Relaxed crystal structures

CaMg7Zn56O64 (Cm), relaxed in r2SCAN:
{"group": "Cm", "cell": {"a": 20.818, "b": 12.986, "c": 15.324, "beta": 132.79}, "sites": [["Ca", "2a", 0, 0, 0], ["Mg", "2a", 0.0023, 0, 0.4996], ["Mg", "2a", 0.5024, 0, 0.4996], ["Mg", "2a", 0.5033, 0, 0.0004], ["Mg", "4b", 0.2526, 0.25, 0.0004], ["Mg", "4b", 0.2525, 0.2505, 0.4992], ["Zn", "2a", 0.2113, 0, 0.6654], ["Zn", "2a", 0.2148, 0, 0.1683], ["Zn", "2a", 0.2523, 0, 0.4989], ["Zn", "2a", 0.2519, 0, 0.9986], ["Zn", "2a", 0.4603, 0, 0.6665], ["Zn", "2a", 0.4609, 0, 0.1664], ["Zn", "2a", 0.7109, 0, 0.6655], ["Zn", "2a", 0.7118, 0, 0.1656], ["Zn", "2a", 0.7525, 0, 0.4986], ["Zn", "2a", 0.7545, 0, 0.9987], ["Zn", "2a", 0.9609, 0, 0.1714], ["Zn", "2a", 0.9615, 0, 0.6669], ["Zn", "4b", 0.0023, 0.25, 0.4987], ["Zn", "4b", 0.0025, 0.2547, 0.998], ["Zn", "4b", 0.0863, 0.1244, 0.4167], ["Zn", "4b", 0.0874, 0.1258, 0.9146], ["Zn", "4b", 0.0866, 0.3758, 0.4164], ["Zn", "4b", 0.0869, 0.3764, 0.916], ["Zn", "4b", 0.1262, 0.3757, 0.7489], ["Zn", "4b", 0.1278, 0.1243, 0.749], ["Zn", "4b", 0.1277, 0.376, 0.2499], ["Zn", "4b", 0.1301, 0.1261, 0.2548], ["Zn", "4b", 0.2109, 0.2497, 0.1669], ["Zn", "4b", 0.2109, 0.2499, 0.6662], ["Zn", "4b", 0.3329, 0.3708, 0.9136], ["Zn", "4b", 0.3361, 0.1252, 0.9162], ["Zn", "4b", 0.3361, 0.3744, 0.4161], ["Zn", "4b", 0.3367, 0.1257, 0.4164], ["Zn", "4b", 0.3754, 0.3719, 0.7454], ["Zn", "4b", 0.3773, 0.1255, 0.7499], ["Zn", "4b", 0.3769, 0.3736, 0.2504], ["Zn", "4b", 0.3788, 0.1263, 0.2505], ["Zn", "4b", 0.4609, 0.2498, 0.6655], ["Zn", "4b", 0.4617, 0.2501, 0.1659], ["O", "2a", 0.0559, 0, 0.6655], ["O", "2a", 0.0618, 0, 0.1854], ["O", "2a", 0.0969, 0, 0.4996], ["O", "2a", 0.1062, 0, 0.9999], ["O", "2a", 0.3066, 0, 0.666], ["O", "2a", 0.3093, 0, 0.1676], ["O", "2a", 0.3479, 0, 0.4989], ["O", "2a", 0.3481, 0, 0.9997], ["O", "2a", 0.5547, 0, 0.6649], ["O", "2a", 0.556, 0, 0.1657], ["O", "2a", 0.5971, 0, 0.4994], ["O", "2a", 0.5978, 0, 0.9999], ["O", "2a", 0.807, 0, 0.1655], ["O", "2a", 0.8066, 0, 0.6662], ["O", "2a", 0.8484, 0, 0.4996], ["O", "2a", 0.8515, 0, 0.9993], ["O", "4b", 0.056, 0.2497, 0.6658], ["O", "4b", 0.057, 0.2498, 0.1659], ["O", "4b", 0.0979, 0.2503, 0.4992], ["O", "4b", 0.0985, 0.2503, 0.999], ["O", "4b", 0.1818, 0.3748, 0.4165], ["O", "4b", 0.1828, 0.1263, 0.4199], ["O", "4b", 0.1826, 0.1262, 0.9156], ["O", "4b", 0.1827, 0.3752, 0.9169], ["O", "4b", 0.2205, 0.3752, 0.7473], ["O", "4b", 0.2229, 0.1245, 0.2498], ["O", "4b", 0.2231, 0.1248, 0.7492], ["O", "4b", 0.2229, 0.3754, 0.2494], ["O", "4b", 0.3043, 0.2481, 0.663], ["O", "4b", 0.3055, 0.2495, 0.1659], ["O", "4b", 0.3472, 0.2486, 0.001], ["O", "4b", 0.3472, 0.25, 0.4993], ["O", "4b", 0.4233, 0.3607, 0.9068], ["O", "4b", 0.431, 0.1217, 0.916], ["O", "4b", 0.4318, 0.1246, 0.4167], ["O", "4b", 0.4315, 0.3755, 0.417], ["O", "4b", 0.4722, 0.3731, 0.2507], ["O", "4b", 0.473, 0.1254, 0.7499], ["O", "4b", 0.4727, 0.3748, 0.7493], ["O", "4b", 0.4738, 0.1253, 0.2499]]}

MgZn7O8 (Cm), relaxed in HSEsol:
{"group": "Cm", "cell": {"a": 10.311, "b": 6.438, "c": 7.594, "beta": 132.76}, "sites": [["Mg", "2a", 0, 0, 0], ["Zn", "2a", 0.0854, 0, 0.6677], ["Zn", "2a", 0.5023, 0, 0.0017], ["Zn", "2a", 0.5832, 0, 0.6657], ["Zn", "4b", 0.25, 0.2513, 0.4996], ["Zn", "4b", 0.3349, 0.2484, 0.1671], ["O", "2a", 0.19, 0, 0.9999], ["O", "2a", 0.2757, 0, 0.6672], ["O", "2a", 0.6929, 0, 0.0006], ["O", "2a", 0.7749, 0, 0.6676], ["O", "4b", 0.0249, 0.2497, 0.1663], ["O", "4b", 0.4413, 0.2504, 0.5002]]}
